Crystal record: Mg2In2Se3Te2 (P-3m1)

Mg2In2Se3Te2 was built from Mg2Al2S3Te2 (P-3m1; itself a constructed crystal) by replacing Al by In, then replacing S by Se.

r2SCAN+D3(BJ): meta-GGA DFT (VASP), gave the structure
HSE06+D3(BJ): hybrid DFT (VASP), at the r2SCAN+D3(BJ) geometry
rev-vdW-DF2: plane-wave DFT (VASP), relaxed for itself

Computing times, on virtual CPUs of a shared Intel Xeon server
Method | k-points | One run
r2SCAN+D3(BJ) (VASP) | 8×8×2 | not given
r2SCAN+D3(BJ) (GPAW) | 8×8×2 | 9.8 min on 2 CPUs
rev-vdW-DF2 (VASP) | 8×8×2 | not given
r2SCAN (VASP) | 8×8×2 | not given
SOGGA11-X (VASP) | 4×4×1 | not given
HSE06+D3(BJ) (VASP) | 4×4×1 | not given
One run is the wall time to compute the 9-atom cell from scratch, at fixed geometry with those k-points, plus any analysis of its bands, orbitals and charges, which differs between methods.

Spin-orbit coupling is left out of the properties listed below, though the crystal holds Te.

Trigonal, P-3m1 (No. 164), with a = 4.152 Å, c = 16.972 Å
Mg 2d (1/3, 2/3, 0.0912)
In 2d (2/3, 1/3, 0.3129)
Se 1a (0, 0, 0), 2d (2/3, 1/3, 0.1656)
Te 2d (1/3, 2/3, 0.3980)

At 0 K, the machine-learned potential PET-OMat-S+D3(BJ) finds no imaginary vibration in a supercell of 36 atoms.

Band gap (eV): r2SCAN+D3(BJ) gives 1.59, HSE06+D3(BJ) gives 2.02, rev-vdW-DF2 gives 1.08
Formation energy (eV/atom): r2SCAN+D3(BJ) gives −0.915, rev-vdW-DF2 gives −0.741
Volume per atom (Å³): r2SCAN+D3(BJ) gives 28.15, rev-vdW-DF2 gives 28.57
Harmonic-mean electron mass (m_e): r2SCAN+D3(BJ) gives 0.293, rev-vdW-DF2 gives 0.267

In r2SCAN+D3(BJ) the gap is indirect; the valence edge is mainly Se p and Te p. SOGGA11-X typically makes a semiconductor's gap 1.6 eV too wide. The hybrid SOGGA11-X in the program VASP disagrees on the band gap, giving 3.60 eV. BEEF-vdW in the program VASP disagrees on the harmonic-mean electron mass, giving 0.127 m_e.